Relaxed crystal structures

Na2CuF4 (P21/c), relaxed in PBE:
{"group": "P2_1/c", "cell": {"a": 3.385, "b": 9.412, "c": 5.734, "beta": 94.04}, "sites": [["Na", "4e", 0.477, 0.182, 0.585], ["Cu", "2a", 0, 0, 0], ["F", "4e", 0.0139, 0.6903, 0.6228], ["F", "4e", 0.4129, 0.05, 0.2377]]}

NaMnF4 (P21/c), relaxed in PBE:
{"group": "P2_1/c", "cell": {"a": 5.828, "b": 5.004, "c": 5.926, "beta": 108.68}, "sites": [["Mn", "2a", 0, 0, 0], ["Na", "2d", 0.5, 0, 0.5], ["F", "4e", 0.8799, 0.2608, 0.1615], ["F", "4e", 0.3042, 0.1488, 0.1145]]}

NaMnVF6 (P-31c), relaxed in PBE:
{"group": "P-31c", "cell": {"a": 5.408, "c": 9.152}, "sites": [["Mn", "2b", 0, 0, 0], ["Na", "2c", "1/3", "2/3", 0.25], ["V", "2d", "2/3", "1/3", 0.25], ["F", "12i", 0.3574, 0.0453, 0.1284]]}

NaCr2F6 (P-31c), relaxed in PBE:
{"group": "P-31c", "cell": {"a": 5.312, "c": 9.076}, "sites": [["Na", "2c", "1/3", "2/3", 0.25], ["Cr", "2b", 0, 0, 0], ["Cr", "2d", "2/3", "1/3", 0.25], ["F", "12i", 0.0436, 0.339, 0.6239]]}

NaFeCrF6 (P1), relaxed in PBE:
{"group": "P1", "cell": {"a": 5.436, "b": 5.511, "c": 5.513, "alpha": 61.44, "beta": 60.56, "gamma": 60.46}, "sites": [["Na", "1a", 0, 0, 0], ["Fe", "1a", 0.7279, 0.7414, 0.7614], ["Cr", "1a", 0.2227, 0.2427, 0.2653], ["F", "1a", 0.0151, 0.4349, 0.982], ["F", "1a", 0.0314, 0.9506, 0.4386], ["F", "1a", 0.3986, 0.5478, 0.0727], ["F", "1a", 0.4184, 0.0366, 0.559], ["F", "1a", 0.5683, 0.0119, 0.0156], ["F", "1a", 0.8907, 0.461, 0.5245]]}

NaCoCrF6 (R3), relaxed in PBE:
{"group": "R3", "cell": {"a": 5.482, "c": 13.517}, "sites": [["Co", "3a", 0, 0, 0], ["Cr", "3a", 0, 0, 0.4999], ["Na", "3a", 0, 0, 0.264], ["F", "9b", 0.2471, 0.3481, 0.0833], ["F", "9b", 0.7427, 0.655, 0.9143]]}

NaCuFeF6 (C2/c), relaxed in PBE:
{"group": "C2/c", "cell": {"a": 5.632, "b": 8.928, "c": 9.135, "beta": 83.91}, "sites": [["Cu", "4a", 0, 0, 0], ["Fe", "4e", 0, 0.6662, 0.25], ["Na", "4e", 0, 0.3263, 0.25], ["F", "8f", 0.3571, 0.0284, 0.1315], ["F", "8f", 0.8125, 0.1501, 0.1214], ["F", "8f", 0.3888, 0.3338, 0.1299]]}

NaNiFeF6 (R3), relaxed in PBE:
{"group": "R3", "cell": {"a": 5.481, "c": 13.549}, "sites": [["Ni", "3a", 0, 0, 0], ["Fe", "3a", 0, 0, 0.4998], ["Na", "3a", 0, 0, 0.2455], ["F", "9b", 0.2306, 0.3365, 0.0852], ["F", "9b", 0.7537, 0.6613, 0.9164]]}
